Relaxed crystal structures

Ba2IrPt (P-3m1), relaxed in r2SCAN:
{"group": "P-3m1", "cell": {"a": 5.25, "c": 5.098}, "sites": [["Pt", "1a", 0, 0, 0], ["Ir", "1b", 0, 0, 0.5], ["Ba", "2d", "1/3", "2/3", 0.2589]]}

Ba4Pt3Au (P-3m1), relaxed in r2SCAN:
{"group": "P-3m1", "cell": {"a": 5.144, "c": 10.951}, "sites": [["Au", "1a", 0, 0, 0], ["Pt", "2c", 0, 0, 0.2532], ["Pt", "1b", 0, 0, 0.5], ["Ba", "2d", "1/3", "2/3", 0.1399], ["Ba", "2d", "1/3", "2/3", 0.6202]]}

Ba4IrPt3 (P-3m1), relaxed in r2SCAN:
{"group": "P-3m1", "cell": {"a": 5.102, "c": 10.738}, "sites": [["Ir", "1a", 0, 0, 0], ["Pt", "2c", 0, 0, 0.2455], ["Pt", "1b", 0, 0, 0.5], ["Ba", "2d", "1/3", "2/3", 0.1155], ["Ba", "2d", "1/3", "2/3", 0.6293]]}

Ba4PdPt3 (P-3m1), relaxed in r2SCAN:
{"group": "P-3m1", "cell": {"a": 5.088, "c": 10.926}, "sites": [["Pd", "1a", 0, 0, 0], ["Pt", "2c", 0, 0, 0.2509], ["Pt", "1b", 0, 0, 0.5], ["Ba", "2d", "1/3", "2/3", 0.1285], ["Ba", "2d", "1/3", "2/3", 0.6246]]}

Ba4RhPt3 (P-3m1), relaxed in r2SCAN:
{"group": "P-3m1", "cell": {"a": 5.056, "c": 10.886}, "sites": [["Rh", "1a", 0, 0, 0], ["Pt", "2c", 0, 0, 0.2469], ["Pt", "1b", 0, 0, 0.5], ["Ba", "2d", "1/3", "2/3", 0.1176], ["Ba", "2d", "1/3", "2/3", 0.6296]]}

Ba2RhPt (P-3m1), relaxed in r2SCAN:
{"group": "P-3m1", "cell": {"a": 5.185, "c": 5.197}, "sites": [["Pt", "1a", 0, 0, 0], ["Rh", "1b", 0, 0, 0.5], ["Ba", "2d", "1/3", "2/3", 0.2527]]}
